Relaxed structures from a DFT study of interstitial H in amorphous In-Ga oxide (In:Ga = 1:2)

They can include metastable forms and reference structures, such as a clean host or a free molecule. Learned potentials proposed many of the starting structures, and made any amorphous part.

A periodic cell (Ga48In24O108), relaxed in r2SCAN:
180
Lattice="13.1128 0 0 0 13.1128 0 0 0 13.1128" pbc="T T T"
O 12.311 12.605 0.087
Ga 2.046 7.06 0.335
O 1.925 11.067 0.307
In 6.989 5.064 0.364
In 11.615 10.615 0.369
O 10.744 4.098 0.523
O 8.034 3.239 0.604
O 3.395 5.836 0.611
O 11.336 7.212 0.624
Ga 0.993 12.688 0.612
In 12.824 3.916 0.672
O 3.049 2.808 0.968
O 7.66 8.804 1.026
O 5.899 0.774 1.06
In 9.29 7.499 1.089
O 4.683 8.749 1.054
In 11.203 0.998 1.21
In 3.962 10.947 1.242
O 10.061 9.799 1.498
Ga 4.255 1.554 1.605
O 12.93 2.075 1.73
O 1.131 7.857 1.689
Ga 9.361 3.812 1.786
In 8.223 10.804 1.764
Ga 12.588 7.056 1.962
O 8.399 5.407 2.074
O 5.695 5.765 2.142
O 3.629 12.997 2.09
O 12.852 5.259 2.241
In 3.791 4.545 2.255
O 12.476 10.408 2.36
O 5.895 11.193 2.377
O 10.01 2.299 2.508
Ga 4.831 7.523 2.461
O 8.232 12.839 2.495
O 0.808 12.867 2.465
Ga 6.426 13.026 2.655
O 10.998 12.829 2.834
O 4.769 2.77 2.935
O 2.993 10.348 2.993
O 9.939 7.68 3.066
Ga 10.95 9.307 3.119
In 1.145 9.383 3.165
O 3.37 6.822 3.288
Ga 0.239 1.379 3.47
Ga 6.933 5.315 3.516
O 12.412 8.088 3.532
O 2.298 4.041 3.624
Ga 0.557 4.553 3.673
O 5.926 8.342 3.703
In 2.46 12.312 3.66
O 8.046 10.142 3.812
Ga 12.262 11.779 3.794
In 9.523 0.78 3.87
Ga 6.182 10.148 3.909
O 7.214 3.545 3.964
O 12.757 3.056 4.209
O 5.991 0.59 4.319
O 1.918 1.304 4.491
Ga 5.767 2.435 4.529
Ga 9.633 6.609 4.51
O 10.781 10.578 4.492
O 7.821 6.502 4.611
O 0.657 10.911 4.643
O 10.057 4.796 4.682
O 12.66 0.23 4.83
O 0.409 5.796 4.938
Ga 2.667 2.864 5.025
O 5.486 5.711 4.961
Ga 3.087 7.29 5.052
Ga 9.049 11.019 5.05
O 1.611 8.399 5.152
Ga 11.326 3.5 5.256
O 8.518 12.748 5.285
Ga 6.277 7.391 5.359
O 10.045 2.181 5.458
O 5.816 10.962 5.468
O 4.371 3.18 5.611
In 8.463 3.494 5.649
In 12.593 7.497 5.578
O 2.781 12.132 5.676
O 10.47 7.532 5.878
O 4.549 8.128 5.897
Ga 6.912 0.156 6.22
O 6.831 2.098 6.248
Ga 4.403 4.973 6.248
O 2.796 5.877 6.214
In 1.058 0.116 6.357
Ga 4.364 11.531 6.368
O 1.732 3.499 6.519
In 1.292 9.989 6.503
Ga 0.98 5.181 6.597
O 12.189 4.202 6.696
O 9.072 10.248 6.745
O 7.221 7.85 6.905
O 12.398 9.143 6.862
Ga 10.566 9.105 7.031
O 5.125 13.002 7.147
O 7.758 4.641 7.16
O 3.432 10.283 7.442
O 0.041 6.505 7.489
O 13.057 1.365 7.611
Ga 4.617 8.78 7.607
O 10.906 12.614 7.716
O 7.743 12.616 7.787
O 2.565 1.308 7.884
O 5 4.818 7.936
In 8.528 6.355 7.907
Ga 7.705 9.389 7.878
O 1.025 11.618 7.872
Ga 1.248 2.568 8.05
In 6.362 3.254 8.119
O 9.478 8.145 8.314
O 5.953 9.874 8.284
Ga 11.78 4.299 8.45
Ga 9.376 11.809 8.401
Ga 4.117 0.628 8.522
Ga 11.517 0.978 8.55
O 1.541 8.95 8.525
O 4.408 7.37 8.696
O 8.122 2.324 8.772
O 10.07 5.052 8.773
Ga 0.22 7.712 8.846
O 10.905 10.291 8.829
O 11.014 2.656 9.009
O 0.482 3.962 9.005
Ga 2.377 10.737 9.147
O 5.444 1.648 9.279
O 8.414 10.361 9.323
In 12.549 11.421 9.256
Ga 9.37 3.42 9.379
Ga 5.44 5.867 9.481
In 7.351 0.543 9.552
O 7.239 6.613 9.617
O 3.554 12.382 9.749
Ga 10.241 8.9 9.854
O 11.87 8.014 9.961
O 6.103 4.113 10.137
O 9.249 12.857 10.077
O 12.037 0.116 10.186
O 1.128 6.721 10.181
In 2.988 7.733 10.199
O 3.542 9.762 10.242
In 5.381 10.573 10.208
O 1.07 10.913 10.524
O 6.521 12.165 10.753
In 0.867 4.732 10.934
O 4.314 6.271 10.925
O 11.783 5.301 11.134
Ga 5.528 2.689 11.17
O 9.243 3.516 11.204
Ga 7.866 7.198 11.24
O 2.82 3.93 11.291
O 9.185 8.536 11.312
Ga 10.624 12.899 11.345
In 8.31 10.677 11.4
O 6.525 9.36 11.488
O 7.002 1.466 11.65
Ga 3.431 12.957 11.555
O 4.107 1.582 11.691
O 10.377 11.12 11.831
In 12.393 7.268 11.854
Ga 10.263 4.845 12.012
Ga 1.366 9.921 12.081
O 0.567 3.025 12.181
Ga 4.027 5.01 12.166
O 2.361 8.351 12.18
Ga 8.571 2.189 12.341
O 1.946 0.533 12.444
Ga 2.373 2.423 12.389
O 8.928 6.074 12.438
O 12.799 9.271 12.446
O 6.504 6.846 12.489
O 4.606 11.874 12.527
O 9.999 1.044 12.594
Ga 6.302 12.873 12.584
O 5.392 3.917 12.73
O 0.692 5.921 12.819
Ga 6.165 8.562 13.1
O 7.667 11.718 13.082

A periodic cell (Ga48HIn24O108, charge -1), relaxed in r2SCAN:
181
Lattice="13.1128 0 0 0 13.1128 0 0 0 13.1128" pbc="T T T"
Ga 6.123 8.536 0.036
O 7.705 11.732 0.029
Ga 2.019 6.967 0.322
In 11.588 10.579 0.294
In 7.002 5.08 0.4
O 1.951 11.003 0.398
O 10.743 4.155 0.529
O 11.369 7.23 0.532
Ga 0.999 12.621 0.521
O 8.055 3.237 0.602
In 12.841 4.002 0.587
O 3.386 5.79 0.635
O 3.007 2.726 0.95
In 9.332 7.605 0.988
O 7.642 8.83 1.028
O 5.878 0.73 1.091
In 11.249 1.008 1.081
O 4.66 8.744 1.112
In 3.991 10.939 1.293
O 10.053 9.741 1.454
Ga 4.205 1.457 1.582
O 12.938 2.124 1.582
O 1.098 7.865 1.6
Ga 9.373 3.798 1.8
In 8.265 10.826 1.81
Ga 12.555 7.089 1.927
O 3.518 12.944 2.05
In 3.868 4.382 2.127
O 8.339 5.348 2.121
O 12.881 5.308 2.225
O 5.603 5.793 2.231
O 12.51 10.265 2.192
O 10.082 2.264 2.448
O 10.827 12.564 2.389
O 0.664 12.854 2.359
O 5.896 11.204 2.451
O 8.212 12.847 2.542
Ga 4.74 7.575 2.585
Ga 6.426 13.031 2.698
O 4.757 2.645 2.933
O 10.042 7.605 2.971
O 3.028 10.352 3.04
In 1.252 9.303 3.144
Ga 11.001 9.269 3.079
Ga 0.254 1.504 3.304
Ga 12.3 11.809 3.331
O 3.195 7.179 3.434
O 2.389 4.142 3.593
Ga 6.893 5.317 3.561
O 12.491 8.085 3.555
Ga 0.654 4.676 3.65
In 2.364 12.331 3.686
In 9.686 0.691 3.778
O 5.922 8.387 3.765
O 8.073 10.115 3.83
O 7.168 3.546 4.015
Ga 6.21 10.185 3.99
O 12.817 3.156 4.095
O 1.905 1.32 4.182
O 12.155 0.417 4.362
O 5.997 0.559 4.373
Ga 9.629 6.59 4.433
O 10.82 10.59 4.379
O 0.63 11.042 4.375
Ga 5.763 2.402 4.57
O 10.04 4.783 4.6
O 7.816 6.536 4.598
Ga 2.656 2.806 4.895
O 5.455 5.744 5.004
O 0.464 5.807 5.016
Ga 9.113 11.002 5.026
Ga 11.344 3.527 5.124
Ga 3.044 7.404 5.248
O 1.567 8.567 5.338
O 8.645 12.746 5.281
O 10.094 2.178 5.352
Ga 6.273 7.41 5.394
O 4.338 3.157 5.575
In 12.688 7.53 5.62
O 5.963 11.059 5.567
O 2.825 11.925 5.635
In 8.485 3.429 5.66
O 10.516 7.529 5.773
O 4.583 8.177 5.984
Ga 6.949 0.091 6.198
O 6.863 2.057 6.278
Ga 4.361 4.944 6.257
O 2.76 5.884 6.313
In 1.397 10.448 6.337
In 12.307 12.975 6.336
O 1.742 3.358 6.423
H 12.411 11.265 6.432
Ga 4.411 11.542 6.414
O 12.191 4.076 6.628
Ga 0.958 5.048 6.666
O 9.179 10.262 6.741
O 7.275 7.899 6.899
Ga 10.559 8.989 6.972
O 7.768 4.652 7.118
O 12.395 8.966 7.124
O 5.07 13.077 7.167
O 3.542 10.277 7.523
O 10.661 0.038 7.631
O 12.982 6.326 7.597
O 13.038 1.265 7.672
Ga 4.694 8.79 7.714
O 7.753 12.56 7.795
O 5.024 4.77 7.925
In 8.498 6.382 7.91
Ga 7.781 9.441 7.898
Ga 1.308 2.429 7.984
In 6.421 3.252 8.145
O 1.167 11.505 8.115
O 9.493 8.199 8.321
Ga 11.858 4.514 8.361
O 6.053 9.856 8.392
Ga 9.473 11.897 8.422
Ga 4.15 0.661 8.622
O 10.084 5.131 8.671
O 4.416 7.307 8.678
Ga 0.102 7.792 8.746
O 1.627 8.814 8.712
Ga 11.55 1.145 8.818
O 2.715 1.698 8.759
O 8.226 2.377 8.778
O 0.582 3.994 8.816
O 10.972 10.617 8.881
O 11.171 2.863 9.192
Ga 2.455 10.592 9.181
O 5.575 1.629 9.336
Ga 9.456 3.512 9.38
O 8.55 10.377 9.371
In 7.423 0.562 9.548
Ga 5.414 5.847 9.479
In 12.772 11.334 9.535
O 7.228 6.605 9.626
Ga 10.202 9.135 9.831
O 3.762 12.312 9.805
O 11.821 8.207 9.935
O 9.368 13.016 10.008
In 2.893 7.666 10.129
O 12.092 0.084 10.242
O 6.088 4.12 10.177
O 0.96 6.695 10.188
O 3.64 9.649 10.266
In 5.373 10.642 10.269
O 1.298 10.947 10.716
In 0.872 4.666 10.814
O 6.67 12.139 10.793
O 4.261 6.254 10.905
O 11.741 5.33 11.092
Ga 5.537 2.666 11.176
O 9.201 3.621 11.198
Ga 7.818 7.244 11.243
O 2.829 3.919 11.312
O 9.172 8.554 11.306
Ga 10.636 12.871 11.359
O 6.498 9.33 11.525
In 8.25 10.611 11.48
Ga 3.474 12.934 11.551
O 7.028 1.468 11.679
In 12.445 7.27 11.735
O 4.154 1.557 11.755
O 10.329 11.095 11.787
Ga 10.248 4.918 12.03
O 0.543 2.998 12.097
Ga 4.035 5.007 12.162
O 2.365 8.243 12.17
Ga 1.439 9.833 12.186
Ga 8.591 2.242 12.303
Ga 2.355 2.393 12.334
O 1.965 0.493 12.4
O 12.809 9.283 12.352
O 10.023 1.093 12.515
O 8.896 6.127 12.471
O 6.461 6.833 12.502
O 4.658 11.849 12.537
Ga 6.346 12.879 12.609
O 5.384 3.927 12.8
O 0.687 5.832 12.779
O 12.329 12.558 13.046

A periodic cell (Ga48HIn24O108, charge -1), relaxed in HSE06:
181
Lattice="13.1128 0 0 0 13.1128 0 0 0 13.1128" pbc="T T T"
Ga 6.139 8.551 0.037
O 7.698 11.718 0.022
Ga 2.019 6.971 0.325
In 11.594 10.577 0.289
In 6.988 5.09 0.412
O 1.959 11.021 0.364
O 10.736 4.168 0.545
O 11.376 7.249 0.536
Ga 0.996 12.626 0.513
O 8.051 3.257 0.57
In 12.823 4.01 0.598
O 3.373 5.78 0.636
O 3.028 2.731 0.95
In 9.351 7.628 0.981
O 7.666 8.838 1.015
O 5.884 0.73 1.097
In 11.239 1.008 1.083
O 4.688 8.755 1.124
In 3.989 10.957 1.293
O 10.064 9.757 1.457
Ga 4.219 1.467 1.591
O 12.903 2.134 1.596
O 1.11 7.866 1.613
Ga 9.352 3.791 1.788
In 8.272 10.828 1.797
Ga 12.566 7.096 1.922
In 3.854 4.389 2.136
O 8.313 5.325 2.126
O 3.536 12.956 2.067
O 12.887 5.317 2.223
O 5.592 5.792 2.237
O 12.507 10.283 2.192
O 10.041 2.251 2.43
O 10.833 12.595 2.412
O 0.671 12.867 2.35
O 5.884 11.207 2.458
O 8.207 12.831 2.539
Ga 4.753 7.583 2.591
Ga 6.425 13.024 2.7
O 4.761 2.664 2.93
O 10.041 7.608 2.961
O 2.991 10.371 3.005
In 1.232 9.327 3.129
Ga 11.001 9.276 3.078
Ga 0.248 1.512 3.308
Ga 12.303 11.825 3.331
O 3.218 7.18 3.441
O 12.491 8.098 3.546
O 2.374 4.142 3.59
Ga 6.884 5.318 3.566
Ga 0.643 4.683 3.653
In 2.361 12.347 3.674
In 9.661 0.693 3.767
O 5.923 8.392 3.782
O 8.08 10.131 3.814
O 7.155 3.552 4.034
Ga 6.225 10.187 3.985
O 12.804 3.168 4.092
O 1.9 1.332 4.181
O 12.178 0.42 4.375
O 6.017 0.573 4.37
Ga 9.625 6.587 4.417
O 10.819 10.596 4.372
O 0.635 11.057 4.368
Ga 5.755 2.406 4.572
O 10.03 4.783 4.604
O 7.816 6.539 4.59
Ga 2.641 2.817 4.901
O 5.468 5.743 5.013
O 0.456 5.821 5.011
Ga 9.116 10.999 5.024
Ga 11.331 3.529 5.121
Ga 3.048 7.413 5.245
O 10.074 2.185 5.329
O 1.571 8.584 5.331
O 8.646 12.742 5.273
Ga 6.279 7.406 5.403
O 4.326 3.164 5.565
In 12.7 7.548 5.613
O 5.969 11.051 5.56
O 2.857 11.914 5.603
In 8.476 3.434 5.654
O 10.534 7.522 5.739
O 4.587 8.159 6
Ga 6.96 0.105 6.203
O 6.861 2.063 6.286
Ga 4.364 4.947 6.255
O 2.763 5.883 6.295
In 1.43 10.475 6.299
In 12.299 12.976 6.335
O 1.729 3.369 6.43
H 12.433 11.271 6.435
Ga 4.428 11.536 6.411
O 12.188 4.073 6.619
Ga 0.958 5.06 6.65
O 9.177 10.231 6.724
O 7.282 7.879 6.912
Ga 10.543 8.949 6.953
O 7.807 4.63 7.143
O 12.37 8.935 7.136
O 5.079 13.064 7.171
O 3.544 10.271 7.51
O 10.672 0.019 7.642
O 13 6.311 7.599
O 13.045 1.246 7.679
Ga 4.687 8.779 7.725
O 7.768 12.569 7.794
O 5.053 4.775 7.909
In 8.491 6.367 7.938
Ga 7.778 9.434 7.89
Ga 1.301 2.431 7.987
O 1.169 11.465 8.098
In 6.427 3.248 8.153
O 9.496 8.179 8.317
Ga 11.858 4.491 8.351
O 6.051 9.842 8.393
Ga 9.475 11.891 8.44
Ga 4.158 0.652 8.625
O 2.724 1.689 8.711
O 10.096 5.124 8.683
O 4.413 7.301 8.693
O 1.636 8.774 8.722
Ga 11.557 1.134 8.819
O 8.212 2.376 8.814
O 0.557 3.967 8.847
Ga 0.102 7.772 8.752
O 10.971 10.619 8.918
O 11.156 2.845 9.167
Ga 2.437 10.539 9.165
O 5.583 1.621 9.331
Ga 9.458 3.508 9.38
O 8.55 10.369 9.355
In 7.419 0.553 9.547
Ga 5.409 5.838 9.482
In 12.774 11.344 9.508
O 7.231 6.586 9.643
Ga 10.209 9.116 9.819
O 3.772 12.32 9.82
O 11.825 8.188 9.944
O 9.356 13.005 10.017
In 2.896 7.653 10.142
O 12.08 0.069 10.242
O 6.069 4.109 10.164
O 0.964 6.681 10.203
O 3.647 9.64 10.246
In 5.369 10.643 10.258
O 1.277 10.91 10.686
In 0.856 4.664 10.829
O 6.664 12.134 10.789
O 4.261 6.245 10.91
O 11.743 5.332 11.127
Ga 5.544 2.663 11.177
O 9.219 3.621 11.198
O 2.808 3.928 11.322
Ga 7.831 7.232 11.251
O 9.159 8.559 11.284
Ga 10.625 12.865 11.363
O 6.488 9.357 11.533
In 8.246 10.612 11.464
Ga 3.484 12.951 11.555
O 7.029 1.462 11.682
O 4.147 1.575 11.745
In 12.451 7.267 11.741
O 10.308 11.105 11.819
Ga 10.244 4.92 12.044
O 0.544 3.017 12.129
Ga 4.025 5.001 12.165
O 2.363 8.247 12.172
Ga 1.434 9.834 12.177
Ga 8.592 2.244 12.292
Ga 2.353 2.403 12.345
O 1.969 0.504 12.403
O 12.812 9.277 12.368
O 10.026 1.097 12.515
O 8.91 6.142 12.483
O 6.481 6.846 12.513
O 4.657 11.874 12.554
Ga 6.351 12.873 12.613
O 5.393 3.943 12.783
O 0.679 5.846 12.793
O 12.324 12.555 13.061

A periodic cell (Ga48HIn24O108, charge +1), relaxed in r2SCAN:
181
Lattice="13.1128 0 0 0 13.1128 0 0 0 13.1128" pbc="T T T"
O 12.275 12.632 0.182
Ga 2.059 7.052 0.34
In 6.966 5.067 0.354
In 11.625 10.617 0.375
O 1.914 11.068 0.405
O 10.712 4.105 0.491
O 8.005 3.244 0.604
In 12.803 4.012 0.581
O 3.381 5.805 0.616
O 11.339 7.224 0.608
Ga 0.99 12.709 0.632
O 3.076 2.773 0.96
O 7.658 8.763 1.015
O 5.978 0.754 1.083
In 9.285 7.455 1.077
O 4.68 8.754 1.077
In 11.179 1.081 1.189
In 4.002 10.989 1.287
O 10.066 9.804 1.48
Ga 4.313 1.54 1.599
O 12.913 2.172 1.607
O 1.139 7.877 1.675
Ga 9.338 3.83 1.764
In 8.198 10.731 1.759
Ga 12.591 7.077 1.949
O 8.389 5.421 2.064
O 5.675 5.749 2.136
O 12.834 5.278 2.22
O 3.69 13.008 2.154
In 3.75 4.516 2.274
O 12.441 10.507 2.412
O 5.973 11.209 2.381
O 9.955 2.295 2.477
Ga 4.811 7.497 2.461
O 8.421 12.784 2.528
O 0.9 12.981 2.467
Ga 6.581 13.033 2.66
O 4.787 2.772 2.918
O 9.942 7.682 3.044
O 3.049 10.362 3.03
Ga 10.935 9.313 3.095
In 1.175 9.419 3.117
O 11.529 0.239 3.227
Ga 0.097 1.402 3.303
O 3.353 6.771 3.289
Ga 6.905 5.306 3.508
O 12.423 8.139 3.497
O 2.209 3.921 3.587
Ga 0.489 4.507 3.646
O 5.896 8.317 3.709
In 2.47 12.332 3.701
O 8.028 10.098 3.819
In 9.58 0.85 3.943
Ga 6.16 10.12 3.909
O 7.207 3.541 3.959
Ga 12.254 11.713 4.004
O 12.645 3.013 4.176
O 6.087 0.601 4.303
O 10.705 10.636 4.426
Ga 5.747 2.433 4.523
Ga 9.608 6.628 4.493
O 1.604 1.241 4.624
O 7.797 6.493 4.602
O 0.777 10.941 4.589
O 10.031 4.821 4.692
O 0.326 5.742 4.923
Ga 2.539 2.787 5.03
O 5.469 5.665 4.979
Ga 3.072 7.277 5.05
Ga 8.973 11.038 5.04
O 1.605 8.406 5.138
Ga 11.295 3.557 5.294
O 8.54 12.784 5.301
Ga 6.256 7.357 5.371
O 10.02 2.235 5.51
In 12.622 7.522 5.535
O 5.839 10.947 5.469
O 4.273 3.115 5.559
O 12.44 12.787 5.612
In 8.424 3.547 5.66
O 2.845 12.211 5.715
O 10.492 7.566 5.812
O 4.537 8.1 5.9
Ga 6.928 0.194 6.237
Ga 4.341 4.909 6.228
O 2.751 5.849 6.179
O 6.795 2.13 6.255
H 11.702 12.794 6.292
Ga 4.404 11.521 6.385
O 1.693 3.492 6.537
In 1.298 10.002 6.513
In 1.185 0.129 6.571
Ga 0.931 5.176 6.594
O 12.173 4.205 6.743
O 9.076 10.266 6.728
O 12.383 9.224 6.76
O 7.232 7.858 6.895
Ga 10.563 9.103 6.96
O 7.735 4.671 7.187
O 5.146 13.008 7.157
O 3.435 10.271 7.422
O 0.045 6.566 7.451
Ga 4.614 8.765 7.604
O 10.778 12.807 7.62
O 13.098 1.382 7.755
Ga 7.701 9.412 7.845
O 7.725 12.588 7.792
O 2.597 1.346 7.937
O 4.943 4.777 7.922
In 8.524 6.374 7.938
O 1.067 11.586 7.979
Ga 1.27 2.617 8.113
In 6.356 3.262 8.129
O 9.539 8.151 8.27
O 5.951 9.878 8.265
Ga 9.396 11.828 8.384
Ga 4.148 0.622 8.543
Ga 11.769 4.294 8.504
O 1.524 8.973 8.535
Ga 11.531 0.985 8.628
O 8.125 2.311 8.748
O 4.392 7.351 8.683
O 10.055 5.046 8.783
Ga 0.218 7.721 8.847
O 10.919 10.41 8.81
O 0.497 4.042 9.001
O 11.033 2.665 9.117
Ga 2.421 10.726 9.168
O 5.461 1.645 9.302
O 8.447 10.327 9.315
Ga 9.355 3.411 9.379
In 12.631 11.324 9.427
Ga 5.417 5.853 9.462
In 7.356 0.536 9.552
O 7.214 6.635 9.612
Ga 10.216 8.978 9.804
O 3.587 12.367 9.755
O 11.886 8.133 9.955
O 6.096 4.117 10.128
O 9.253 12.853 10.064
O 12.029 0.052 10.211
O 1.109 6.754 10.197
In 2.991 7.728 10.205
O 3.59 9.733 10.223
In 5.418 10.554 10.201
O 1.171 10.916 10.622
O 6.556 12.136 10.764
In 0.906 4.761 10.928
O 4.295 6.254 10.915
O 11.771 5.327 11.133
Ga 5.518 2.682 11.159
O 9.197 3.535 11.2
Ga 7.832 7.242 11.232
O 2.837 3.916 11.279
O 9.2 8.541 11.283
In 8.32 10.655 11.409
Ga 10.589 12.891 11.352
O 6.545 9.326 11.49
O 6.995 1.453 11.644
Ga 3.433 12.949 11.56
O 4.105 1.569 11.694
In 12.372 7.3 11.831
O 10.399 11.108 11.823
Ga 10.229 4.869 11.981
O 0.574 3.047 12.138
Ga 4.032 4.997 12.167
O 2.406 8.347 12.201
Ga 1.414 9.908 12.171
Ga 8.544 2.205 12.337
O 1.932 0.518 12.434
Ga 2.367 2.416 12.389
O 8.903 6.096 12.425
O 6.469 6.836 12.477
O 12.827 9.283 12.477
O 4.615 11.883 12.549
O 9.97 1.045 12.59
Ga 6.325 12.86 12.587
O 5.393 3.899 12.716
O 0.685 5.944 12.807
Ga 6.142 8.542 13.108
O 7.692 11.706 13.095

A periodic cell (Ga48HIn24O108, charge +1), relaxed in HSE06:
181
Lattice="13.1128 0 0 0 13.1128 0 0 0 13.1128" pbc="T T T"
Ga 6.17 8.552 0.009
O 12.277 12.631 0.207
Ga 2.063 7.068 0.345
In 6.955 5.071 0.365
In 11.633 10.625 0.397
O 1.918 11.092 0.38
O 10.704 4.126 0.513
O 8.003 3.258 0.581
In 12.783 4.015 0.578
O 3.369 5.802 0.616
O 11.338 7.246 0.634
Ga 0.994 12.723 0.625
O 3.099 2.772 0.952
O 7.694 8.77 1.008
O 5.979 0.746 1.085
In 9.282 7.432 1.095
O 4.71 8.76 1.088
In 11.175 1.071 1.193
In 3.996 11.015 1.291
O 10.081 9.836 1.504
Ga 4.324 1.54 1.608
O 12.88 2.181 1.604
O 1.146 7.897 1.68
In 8.211 10.739 1.746
Ga 9.323 3.817 1.76
Ga 12.608 7.085 1.95
O 8.376 5.409 2.063
O 5.665 5.746 2.142
O 12.883 5.289 2.194
O 3.702 13.017 2.179
In 3.744 4.508 2.263
O 12.454 10.512 2.435
O 5.968 11.211 2.378
O 9.922 2.266 2.455
Ga 4.817 7.501 2.469
O 8.417 12.776 2.526
O 0.919 13.014 2.456
Ga 6.581 13.027 2.662
O 4.79 2.783 2.915
O 9.936 7.683 3.044
O 3.017 10.386 3.004
Ga 10.935 9.313 3.099
In 1.168 9.428 3.131
O 11.536 0.24 3.241
Ga 0.089 1.412 3.296
O 3.359 6.788 3.294
Ga 6.885 5.308 3.518
O 12.419 8.139 3.495
O 2.211 3.926 3.585
Ga 0.493 4.514 3.637
O 5.893 8.321 3.724
In 2.458 12.341 3.696
O 8.026 10.118 3.805
In 9.58 0.839 3.936
Ga 6.165 10.123 3.898
O 7.192 3.551 3.975
Ga 12.25 11.707 4.027
O 12.631 3.033 4.151
O 6.105 0.615 4.3
O 10.7 10.633 4.427
Ga 5.739 2.434 4.523
Ga 9.597 6.613 4.476
O 1.573 1.263 4.631
O 7.79 6.494 4.595
O 0.784 10.951 4.607
O 10.017 4.811 4.674
O 0.319 5.743 4.915
Ga 2.524 2.795 5.035
O 5.475 5.671 4.986
Ga 3.07 7.284 5.049
Ga 8.97 11.038 5.037
O 1.6 8.411 5.138
Ga 11.286 3.561 5.276
O 8.54 12.782 5.293
Ga 6.258 7.359 5.383
O 10.006 2.242 5.481
O 4.262 3.121 5.55
In 12.623 7.521 5.529
O 5.812 10.938 5.452
O 12.434 12.767 5.636
In 8.418 3.547 5.652
O 2.863 12.277 5.694
O 10.5 7.532 5.784
O 4.535 8.085 5.915
Ga 6.936 0.207 6.245
Ga 4.343 4.909 6.223
O 2.755 5.845 6.163
O 6.794 2.137 6.263
H 11.705 12.764 6.317
Ga 4.392 11.533 6.368
O 1.685 3.503 6.545
In 1.253 9.99 6.526
In 1.186 0.128 6.567
Ga 0.936 5.187 6.578
O 12.162 4.207 6.726
O 12.341 9.233 6.718
O 9.069 10.233 6.71
O 7.257 7.842 6.901
Ga 10.533 9.055 6.914
O 7.794 4.641 7.217
O 5.154 12.995 7.165
O 0.067 6.577 7.434
O 3.411 10.284 7.395
Ga 4.569 8.77 7.607
O 10.779 12.776 7.648
O 13.106 1.368 7.764
Ga 7.675 9.418 7.821
O 7.744 12.601 7.791
O 2.597 1.357 7.931
O 4.987 4.79 7.899
In 8.53 6.363 7.966
O 1.054 11.591 7.972
Ga 1.265 2.616 8.113
In 6.368 3.256 8.135
O 5.927 9.866 8.244
O 9.589 8.114 8.263
Ga 9.395 11.807 8.412
Ga 4.143 0.62 8.537
Ga 11.761 4.257 8.481
O 1.494 8.996 8.506
Ga 11.54 0.966 8.628
O 4.389 7.353 8.693
O 8.11 2.302 8.797
O 10.073 5.034 8.809
Ga 0.263 7.689 8.86
O 10.915 10.409 8.883
O 0.468 4.015 9.021
O 11.012 2.639 9.081
Ga 2.418 10.729 9.155
O 5.463 1.636 9.289
O 8.411 10.319 9.284
Ga 9.354 3.405 9.386
In 12.635 11.328 9.425
Ga 5.426 5.849 9.458
In 7.34 0.516 9.552
O 7.226 6.622 9.627
O 3.554 12.381 9.75
Ga 10.269 8.921 9.79
O 11.933 8.09 9.973
O 6.079 4.106 10.115
O 9.216 12.801 10.101
O 12.006 0.039 10.217
O 1.194 6.724 10.157
In 3.034 7.724 10.241
O 3.607 9.73 10.18
In 5.446 10.517 10.185
O 1.166 10.895 10.606
O 6.518 12.13 10.754
In 0.899 4.773 10.931
O 4.337 6.261 10.93
Ga 5.521 2.677 11.154
O 9.219 3.526 11.207
O 11.779 5.338 11.191
Ga 7.84 7.252 11.239
O 9.211 8.544 11.245
O 2.827 3.94 11.285
In 8.344 10.654 11.382
Ga 10.573 12.882 11.364
O 6.565 9.315 11.489
Ga 3.43 12.963 11.549
O 6.991 1.442 11.647
O 4.089 1.588 11.663
In 12.354 7.307 11.871
O 10.385 11.123 11.88
Ga 10.223 4.87 11.995
O 0.586 3.079 12.157
Ga 4.032 5.001 12.168
O 2.41 8.365 12.204
Ga 1.405 9.917 12.171
Ga 8.54 2.2 12.331
O 1.935 0.537 12.431
Ga 2.375 2.432 12.387
O 8.919 6.114 12.431
O 6.498 6.845 12.501
O 12.822 9.295 12.489
O 9.972 1.05 12.593
O 4.599 11.912 12.563
Ga 6.32 12.844 12.586
O 5.401 3.912 12.702
O 0.689 5.986 12.792
O 7.676 11.675 13.074
